Relaxed structures: Cr(110) on La2SiO5(−101) (X1 oxyorthosilicate structure)

The metal film is strained to fit the substrate, and the learned potential PET-MAD placed it. DFT then relaxed the substrate's upper half and the film's two nearest planes, with the rest of the film rigid.

The substrate's slab alone (16 La, 40 O and 8 Si atoms), relaxed in r2SCAN+rVV10:
64
Lattice="0 7.4629 0 -9.7047 0 0 0 0 30.5146" pbc="T T F"
O -1.15 0.617 5.5
O -4.599 3.894 5.761
O -7.136 2.738 5.928
O -2.465 5.598 6.047
O -7.154 6.543 6.165
La -8.573 0.905 6.425
La -2.511 2.685 6.361
Si -1.699 6.926 6.542
Si -5.698 3.066 6.633
La -4.842 6.151 6.825
La -8.412 4.7 6.858
O -0.263 2.878 7.126
O -4.922 1.775 7.206
O -0.341 6.518 7.402
O -2.771 0.322 7.454
O -6.142 4.211 7.765
O -2.663 3.203 8.635
O -8.469 0.986 8.927
O -6.057 7.144 8.937
O -3.936 5.603 9.116
O -8.627 4.664 9.195
La -3.975 1.091 9.443
La -0.358 2.798 9.576
Si -3.194 4.317 9.734
Si -7.126 0.577 9.789
La -0.274 6.537 9.946
La -6.351 4.889 10.086
O -1.666 0.945 10.34
O -6.379 1.868 10.385
O -4.241 3.455 10.637
O -1.83 4.703 10.556
O -7.688 6.955 10.896
O -4.089 0.476 11.825
O -7.572 3.997 12.092
O -0.278 2.757 12.171
O -5.435 5.586 12.337
O -0.44 6.51 12.378
La -5.459 2.565 12.633
La -1.827 0.919 12.777
Si -4.678 6.872 12.933
Si -8.62 3.138 12.997
La -1.748 4.66 13.149
La -7.837 6.366 13.277
O -3.185 2.792 13.524
O -7.882 1.849 13.611
O -5.749 0.316 13.773
O -3.345 6.458 13.808
O -9.149 4.252 14.097
O -5.667 3.244 14.95
O -1.767 0.939 15.321
O -9.047 7.122 15.27
O -6.887 5.681 15.511
O -1.838 4.576 15.602
La -6.971 1.304 15.895
La -3.399 2.756 15.861
Si -6.112 4.388 16.082
Si -0.411 0.525 16.181
La -3.242 6.553 16.301
La -9.305 4.769 16.373
O -4.661 0.915 16.554
O -9.342 1.847 16.677
O -4.676 4.715 16.789
O -7.208 3.557 16.953
O -0.965 6.842 17.226

The strained film alone (48 Cr atoms), relaxed in r2SCAN+rVV10:
48
Lattice="0 7.4629 0 -9.7047 0 0 0 0 30.5146" pbc="T T F"
Cr -8.485 0.211 19.319
Cr -6.059 0.211 19.319
Cr -3.632 0.212 19.319
Cr -1.206 0.212 19.319
Cr -9.293 2.699 19.319
Cr -6.867 2.699 19.319
Cr -4.441 2.699 19.319
Cr -2.015 2.699 19.319
Cr -7.676 5.187 19.319
Cr -5.25 5.187 19.319
Cr -2.824 5.187 19.319
Cr -0.397 5.187 19.319
Cr -7.676 1.455 21.42
Cr -5.25 1.455 21.42
Cr -2.824 1.455 21.42
Cr -0.397 1.455 21.42
Cr -8.485 3.943 21.42
Cr -6.059 3.943 21.42
Cr -3.632 3.943 21.42
Cr -1.206 3.943 21.42
Cr -9.293 6.431 21.42
Cr -6.867 6.431 21.42
Cr -4.441 6.431 21.42
Cr -2.015 6.431 21.42
Cr -8.485 0.211 23.523
Cr -6.059 0.211 23.523
Cr -3.632 0.211 23.523
Cr -1.206 0.211 23.523
Cr -9.293 2.699 23.523
Cr -6.867 2.699 23.523
Cr -4.441 2.699 23.523
Cr -2.015 2.699 23.523
Cr -7.676 5.187 23.523
Cr -5.25 5.187 23.523
Cr -2.824 5.187 23.523
Cr -0.397 5.187 23.523
Cr -7.676 1.455 25.605
Cr -5.25 1.455 25.605
Cr -2.824 1.455 25.605
Cr -0.397 1.455 25.605
Cr -8.485 3.943 25.605
Cr -6.059 3.943 25.605
Cr -3.632 3.943 25.605
Cr -1.206 3.943 25.605
Cr -9.293 6.431 25.605
Cr -6.867 6.43 25.605
Cr -4.441 6.431 25.605
Cr -2.015 6.43 25.605
